Relaxed point defects in InAsF6 (R-3)

Each is one defect in a periodic cell, named by the atoms that it adds and removes. Nearby atoms may have rearranged, and its site needn't be the most stable one. Unless it was free, the lattice is the bulk crystal's, which may come from another functional.

Ge in place of one As atom (As7F48GeIn8, charge -1), relaxed in r2SCAN:
64
Lattice="7.4481 4.3002 5.0401 -7.4481 4.3002 5.0401 0 -8.6003 5.0401" pbc="T T T"
In -0.007 -0.004 0.257
In 0.027 -4.117 2.471
In -3.579 2.022 2.471
In 3.53 2.07 2.472
F 0.322 -1.439 2.699
F -1.409 0.427 2.699
F 1.079 0.993 2.682
Ge 0.002 0.001 3.773
F 1.414 -0.422 4.843
F -0.321 1.443 4.842
F -1.072 -0.989 4.864
In -3.566 -2.097 5.088
In 3.577 -2.031 5.084
In -0.035 4.104 5.084
F 0.361 -5.683 5.306
F -1.368 -3.932 5.266
F 1.018 -3.316 5.27
F -3.387 0.776 5.266
F 4.097 0.781 5.274
F -5.106 2.53 5.31
F 2.366 2.539 5.267
F -2.725 3.154 5.271
F 4.743 3.156 5.311
As -0.001 -4.299 6.298
As -3.724 2.148 6.298
As 3.724 2.149 6.3
F -1.022 -5.281 7.327
F 1.366 -4.665 7.329
F -0.366 -2.914 7.289
In -0.005 -0.011 7.29
F -4.723 1.143 7.326
F 2.704 1.143 7.291
F -2.343 1.766 7.288
F 5.081 1.758 7.334
F -4.062 3.521 7.332
F 3.35 3.517 7.327
F -3.376 -3.527 7.801
F 4.078 -3.527 7.811
F -5.095 -1.77 7.811
F 2.359 -1.774 7.785
F -2.718 -1.159 7.783
F 4.739 -1.157 7.802
F 0.354 2.93 7.784
F -1.367 4.685 7.8
F 1.018 5.294 7.814
As -3.726 -2.151 8.82
As 3.724 -2.151 8.819
As -0.001 4.3 8.819
F 2.708 -3.144 9.838
F -2.356 -2.532 9.827
F -4.078 -0.774 9.836
F 3.37 -0.774 9.828
F -1.018 3.305 9.826
F 1.366 3.914 9.839
F -4.735 -3.142 9.856
F 5.088 -2.527 9.855
F -0.356 5.669 9.854
F 0.346 -1.379 10.32
F -1.367 0.395 10.323
F 1.026 0.992 10.324
As 0.001 0 11.338
F -1.023 -0.988 12.352
F 1.371 -0.391 12.351
F -0.343 1.382 12.354

Ge in place of one As atom (As7F48GeIn8, charge +1), loosely relaxed in r2SCAN:
64
Lattice="7.4481 4.3002 5.0401 -7.4481 4.3002 5.0401 0 -8.6003 5.0401" pbc="T T T"
In 1.213 0.446 1.301
F -0.778 0.596 2.282
F 0.693 -1.187 2.71
F 1.394 1.121 3.272
Ge -0.057 0.013 3.927
F -1.399 -1.044 4.343
F -0.64 1.424 4.821
F -3.849 1.048 4.914
F -1.215 -4.44 5.033
In 3.569 -2.017 5.033
F -3.037 3.335 5.008
F 1.145 -3.9 5.147
In 0.009 4.069 5.073
F 1.031 -0.58 5.211
F 4.689 3.072 5.242
F 3.878 0.74 5.339
F -5.497 2.981 5.269
F 2.276 2.606 5.524
F 0.412 -6.258 5.642
As -3.94 2.324 6.074
As -0.014 -4.524 6.275
As 3.727 2.146 6.375
F -0.413 -2.963 6.886
F -2.553 1.885 6.979
F -4.956 1.354 7.07
F -4.23 3.754 7.133
F 5.165 1.675 7.238
F -1.153 -5.285 7.342
F 1.239 -4.766 7.448
F 3.581 3.552 7.415
F 2.763 1.23 7.52
F 4.001 -3.576 7.648
F 4.708 -1.232 7.635
F 2.322 -1.799 7.687
In 0.104 -0.026 7.708
F 0.213 2.83 7.739
F 1.005 5.157 7.746
F -1.415 4.665 7.763
F -3.485 -3.446 7.947
F -2.695 -1.073 7.894
F -5.119 -1.632 8.11
As 3.7 -2.196 8.698
As -0.051 4.222 8.779
As -3.662 -2.045 8.945
F 2.669 -3.172 9.722
F 5.058 -2.621 9.683
F 3.379 -0.805 9.705
F -1.114 3.262 9.791
F 1.302 3.757 9.782
F -0.352 5.595 9.801
F -2.316 -2.562 9.905
F -4.741 -3.084 10.1
F -3.913 -0.747 10.065
In 3.707 2.154 10.068
F 1.097 0.957 10.377
F 0.371 -1.395 10.479
F -1.309 0.395 10.53
As 0.106 0.016 11.477
In 3.636 -2.203 12.298
F 1.51 -0.393 12.432
F -0.16 1.425 12.471
In -0.134 4.198 12.453
F -0.887 -0.932 12.586
In -3.174 -1.856 12.812

Ge in place of one As atom (As7F48GeIn8, atomic moments summing to 0.7 μB), loosely relaxed in r2SCAN:
64
Lattice="7.4481 4.3002 5.0401 -7.4481 4.3002 5.0401 0 -8.6003 5.0401" pbc="T T T"
In 0.03 -4.103 2.514
In -3.563 1.984 2.548
In 3.491 2.03 2.524
F 0.197 -1.431 2.711
F 1.114 0.984 2.818
F -1.447 0.542 3.025
Ge 0.042 -0.034 3.825
F 1.495 -0.639 4.868
F 1.029 -3.48 5.147
F -0.91 -1.041 5.066
In -3.789 -2.174 5.16
F 4.064 0.869 5.233
F -0.053 1.242 5.165
F 2.433 2.704 5.181
F -2.656 3.058 5.242
F -1.393 -3.919 5.308
F -3.432 0.727 5.253
F -5.07 2.557 5.286
F 0.213 -5.786 5.503
F 4.818 3.21 5.577
As -0.008 -4.267 6.311
As -3.703 2.115 6.284
As 3.641 2.164 6.316
In 0.47 -0.343 6.806
F -0.22 -2.695 7.131
F 2.418 1.099 7.074
F 1.358 -4.574 7.346
F -4.754 1.162 7.31
F -2.344 1.669 7.282
F -3.985 3.508 7.302
F 3.177 3.423 7.432
F -1.056 -4.993 7.503
F 4.808 1.602 7.483
F 2.296 -1.642 7.618
F 3.948 -3.477 7.693
F -2.713 -1.257 7.738
F 4.721 -1.165 7.667
F -3.497 -3.587 7.809
F 0.335 2.966 7.802
F -1.348 4.755 7.79
F -5.121 -1.743 7.855
F 1.038 5.337 7.889
As 3.673 -2.086 8.703
As -3.731 -2.181 8.817
As -0.016 4.321 8.838
F 2.571 -3.004 9.685
F 4.991 -2.516 9.75
F 3.338 -0.666 9.651
F -2.344 -2.621 9.789
F -3.974 -0.771 9.825
F -1.087 3.33 9.804
F -4.752 -3.102 9.903
F 1.305 3.901 9.902
F -0.385 5.686 9.887
In -3.403 1.947 9.979
In 0.03 8.497 10.086
In -0.069 -4.186 10.198
F -1.35 0.402 10.3
F 1.05 0.945 10.316
F 0.314 -1.404 10.384
As 0.002 0.016 11.357
F -0.335 1.429 12.321
F -1.055 -0.912 12.396
F 1.339 -0.376 12.411
